Relaxed surfaces of TbRhSn (P-62m)

Miller indices refer to the conventional cell with roughly a = 7.6 Å, c = 3.8 Å. A slab's termination, or an adsorbate's site, needn't be the most stable one. Unless it was free, the lattice is the bulk crystal's, which may come from another functional.

A (11-21) slab (12 Rh, 12 Sn and 12 Tb atoms), relaxed in RPBE with the first 18 atoms held:
36
Lattice="8.5778 0 0 -1.6021 8.4268 0 0 0 24.9485" pbc="T T F"
Rh 6.192 3.751 6.718
Rh 2.528 6.784 6.718
Tb 4.603 1.217 6.87
Tb 0.336 4.749 6.87
Sn 7.864 1.614 7.024
Sn 0.116 8.027 7.024
Sn 3.584 4.33 7.387
Tb 5.59 6.753 7.412
Rh 1.869 2.257 7.857
Rh 6.08 0.437 9.174
Rh -0.707 6.055 9.174
Tb 6.343 3.448 9.429
Tb 2.202 6.875 9.429
Sn 3.569 1.618 9.884
Sn 0.923 3.808 9.884
Tb 0.411 0.497 10.031
Rh 3.582 4.328 10.541
Sn 5.36 6.475 10.487
Rh 7.885 2.613 11.949
Rh 1.095 8.234 11.949
Tb 5.592 0.626 12.202
Tb -0.43 5.61 12.202
Sn 5.37 3.8 12.61
Sn 2.73 5.985 12.61
Tb 2.222 2.685 12.73
Sn 0.161 0.194 13.162
Rh 5.383 6.503 13.275
Rh 4.501 2.038 14.665
Rh 1.161 4.802 14.665
Tb 7.48 2.804 14.825
Tb 1.357 7.872 14.825
Tb 4.044 4.885 15.375
Sn 7.221 6.039 15.546
Sn 4.584 8.222 15.546
Rh 0.331 0.4 15.779
Sn 2.026 2.447 16.026

A (11-21) slab (12 Rh, 12 Sn and 12 Tb atoms), relaxed in RPBE with the first 18 atoms held:
36
Lattice="8.5778 0 0 -1.6021 8.4268 0 0 0 24.9485" pbc="T T F"
Sn 2.034 2.457 6.398
Rh 0.342 0.414 6.625
Sn 7.224 6.052 6.917
Sn 4.596 8.227 6.917
Tb 4.044 4.885 7.072
Tb 7.479 2.816 7.622
Tb 1.37 7.873 7.622
Rh 4.505 2.03 7.773
Rh 1.153 4.805 7.773
Sn 0.175 0.212 9.228
Rh 5.374 6.491 9.174
Tb 2.202 2.66 9.684
Sn 5.36 3.782 9.83
Sn 2.714 5.972 9.83
Tb 5.595 0.612 10.286
Tb -0.444 5.611 10.286
Rh 7.871 2.601 10.541
Rh 1.085 8.218 10.541
Sn 5.33 6.439 11.933
Rh 3.539 4.276 12.008
Tb 0.42 0.507 12.417
Sn 3.599 1.587 12.511
Sn 0.887 3.832 12.511
Tb 6.31 3.48 13.056
Tb 2.241 6.849 13.056
Rh 6.12 0.454 13.315
Rh -0.697 6.097 13.315
Rh 1.921 2.321 14.513
Tb 5.623 6.793 15.027
Sn 3.617 4.369 15.141
Sn 7.913 1.664 15.4
Sn 0.157 8.085 15.4
Tb 4.633 1.26 15.567
Tb 0.373 4.787 15.567
Rh 6.224 3.776 15.763
Rh 2.547 6.819 15.763

A (11-21) slab with H added as an adsorbate (1 H, 12 Rh, 12 Sn and 12 Tb atoms), relaxed in RPBE with the first 18 atoms held:
37
Lattice="8.5778 0 0 -1.6021 8.4268 0 0 0 24.9485" pbc="T T F"
Sn 2.034 2.457 6.398
Rh 0.342 0.414 6.625
Sn 7.224 6.052 6.917
Sn 4.596 8.227 6.917
Tb 4.044 4.885 7.072
Tb 7.479 2.816 7.622
Tb 1.37 7.873 7.622
Rh 4.505 2.03 7.773
Rh 1.153 4.805 7.773
Sn 0.175 0.212 9.228
Rh 5.374 6.491 9.174
Tb 2.202 2.66 9.684
Sn 5.36 3.782 9.83
Sn 2.714 5.972 9.83
Tb 5.595 0.612 10.286
Tb -0.444 5.611 10.286
Rh 7.871 2.601 10.541
Rh 1.085 8.218 10.541
Rh 3.542 4.266 11.986
Sn 5.339 6.427 11.956
Tb 0.413 0.494 12.42
Sn 3.584 1.577 12.517
Sn 0.887 3.826 12.515
Tb 2.252 6.827 13.049
Tb 6.308 3.456 13.055
Rh 6.1 0.454 13.28
Rh -0.69 6.096 13.292
Rh 1.879 2.283 14.506
Sn 3.618 4.297 15.107
Tb 5.66 6.718 15.114
Sn 7.863 1.656 15.385
Sn 0.174 8.07 15.374
Tb 4.643 1.22 15.56
Tb 0.367 4.812 15.595
Rh 2.573 6.771 15.743
Rh 6.244 3.854 15.794
H 6.848 5.281 16.662

A (11-21) slab with H added as an adsorbate (1 H, 12 Rh, 12 Sn and 12 Tb atoms), relaxed in RPBE with the first 18 atoms held:
37
Lattice="8.5778 0 0 -1.6021 8.4268 0 0 0 24.9485" pbc="T T F"
Rh 6.192 3.751 6.718
Rh 2.528 6.784 6.718
Tb 4.603 1.217 6.87
Tb 0.336 4.749 6.87
Sn 7.864 1.614 7.024
Sn 0.116 8.027 7.024
Sn 3.584 4.33 7.387
Tb 5.59 6.753 7.412
Rh 1.869 2.257 7.857
Rh 6.08 0.437 9.174
Rh -0.707 6.055 9.174
Tb 6.343 3.448 9.429
Tb 2.202 6.875 9.429
Sn 3.569 1.618 9.884
Sn 0.923 3.808 9.884
Tb 0.411 0.497 10.031
Rh 3.582 4.328 10.541
Sn 5.36 6.475 10.487
Rh 7.892 2.626 11.938
Rh 1.093 8.241 11.932
Tb 5.582 0.625 12.216
Tb -0.417 5.631 12.202
Sn 5.373 3.798 12.611
Sn 2.736 5.991 12.623
Tb 2.231 2.695 12.739
Sn 0.159 0.216 13.176
Rh 5.401 6.493 13.263
Rh 4.561 2.079 14.748
Rh 1.156 4.848 14.683
Tb 1.407 7.955 14.813
Tb 7.49 2.844 14.862
Tb 4.059 4.936 15.409
Sn 7.258 6.122 15.502
Sn 4.663 8.225 15.522
Rh 0.391 0.456 15.794
H 5.412 3.137 15.903
Sn 2.042 2.513 16.034

A (11-21) slab with H added as an adsorbate (1 H, 12 Rh, 12 Sn and 12 Tb atoms), relaxed in RPBE with the first 18 atoms held:
37
Lattice="8.5778 0 0 -1.6021 8.4268 0 0 0 24.9485" pbc="T T F"
Rh 6.192 3.751 6.718
Rh 2.528 6.784 6.718
Tb 4.603 1.217 6.87
Tb 0.336 4.749 6.87
Sn 7.864 1.614 7.024
Sn 0.116 8.027 7.024
Sn 3.584 4.33 7.387
Tb 5.59 6.753 7.412
Rh 1.869 2.257 7.857
Rh 6.08 0.437 9.174
Rh -0.707 6.055 9.174
Tb 6.343 3.448 9.429
Tb 2.202 6.875 9.429
Sn 3.569 1.618 9.884
Sn 0.923 3.808 9.884
Tb 0.411 0.497 10.031
Rh 3.582 4.328 10.541
Sn 5.36 6.475 10.487
Rh 7.901 2.61 11.957
Rh 1.092 8.257 11.953
Tb 5.605 0.634 12.199
Tb -0.426 5.612 12.186
Sn 5.381 3.793 12.606
Sn 2.718 5.993 12.6
Tb 2.219 2.698 12.712
Sn 0.162 0.192 13.235
Rh 5.366 6.501 13.26
Rh 4.485 2.021 14.636
Rh 1.202 4.751 14.651
Tb 1.384 7.847 14.828
Tb 7.471 2.853 14.871
Tb 4.025 4.874 15.356
Sn 7.26 6.127 15.501
Sn 4.516 8.211 15.53
Rh 0.187 0.419 15.926
Sn 2.038 2.398 16.009
H 8.106 1.67 16.787

A (11-21) slab with CO added as an adsorbate (1 C, 1 O, 12 Rh, 12 Sn and 12 Tb atoms), relaxed in RPBE with the first 18 atoms held:
38
Lattice="8.5778 0 0 -1.6021 8.4268 0 0 0 24.9485" pbc="T T F"
Sn 2.034 2.457 6.398
Rh 0.342 0.414 6.625
Sn 7.224 6.052 6.917
Sn 4.596 8.227 6.917
Tb 4.044 4.885 7.072
Tb 7.479 2.816 7.622
Tb 1.37 7.873 7.622
Rh 4.505 2.03 7.773
Rh 1.153 4.805 7.773
Sn 0.175 0.212 9.228
Rh 5.374 6.491 9.174
Tb 2.202 2.66 9.684
Sn 5.36 3.782 9.83
Sn 2.714 5.972 9.83
Tb 5.595 0.612 10.286
Tb -0.444 5.611 10.286
Rh 7.871 2.601 10.541
Rh 1.085 8.218 10.541
Rh 3.538 4.262 11.994
Sn 5.344 6.425 11.957
Tb 0.413 0.494 12.415
Sn 3.589 1.578 12.518
Sn 0.884 3.834 12.518
Tb 6.322 3.442 12.983
Tb 2.26 6.833 13.045
Rh 6.105 0.464 13.284
Rh -0.686 6.097 13.343
Rh 1.905 2.317 14.505
Sn 3.684 4.331 15.083
Tb 5.645 6.796 15.086
Sn 7.872 1.702 15.356
Sn 0.205 8.102 15.363
Tb 4.671 1.288 15.57
Tb 0.449 4.81 15.614
Rh 2.599 6.809 15.729
Rh 6.324 3.978 16.021
C 6.588 4.947 17.612
O 6.625 5.388 18.701

A (11-21) slab with CO added as an adsorbate (1 C, 1 O, 12 Rh, 12 Sn and 12 Tb atoms), relaxed in RPBE with the first 18 atoms held:
38
Lattice="8.5778 0 0 -1.6021 8.4268 0 0 0 24.9485" pbc="T T F"
Rh 6.192 3.751 6.718
Rh 2.528 6.784 6.718
Tb 4.603 1.217 6.87
Tb 0.336 4.749 6.87
Sn 7.864 1.614 7.024
Sn 0.116 8.027 7.024
Sn 3.584 4.33 7.387
Tb 5.59 6.753 7.412
Rh 1.869 2.257 7.857
Rh 6.08 0.437 9.174
Rh -0.707 6.055 9.174
Tb 6.343 3.448 9.429
Tb 2.202 6.875 9.429
Sn 3.569 1.618 9.884
Sn 0.923 3.808 9.884
Tb 0.411 0.497 10.031
Rh 3.582 4.328 10.541
Sn 5.36 6.475 10.487
Rh 7.882 2.615 11.94
Rh 1.097 8.232 11.94
Tb 5.597 0.623 12.183
Tb -0.433 5.614 12.183
Sn 5.371 3.771 12.609
Sn 2.701 5.981 12.609
Tb 2.21 2.67 12.726
Sn 0.161 0.194 13.24
Rh 5.358 6.473 13.24
Rh 4.494 2.021 14.653
Rh 1.146 4.792 14.654
Tb 7.481 2.819 14.843
Tb 1.371 7.877 14.842
Tb 4.036 4.875 15.371
Sn 7.221 6.031 15.467
Sn 4.573 8.22 15.466
Rh 0.313 0.386 16.016
Sn 2.059 2.487 16.007
C 0.261 0.343 17.889
O 0.214 0.298 19.053
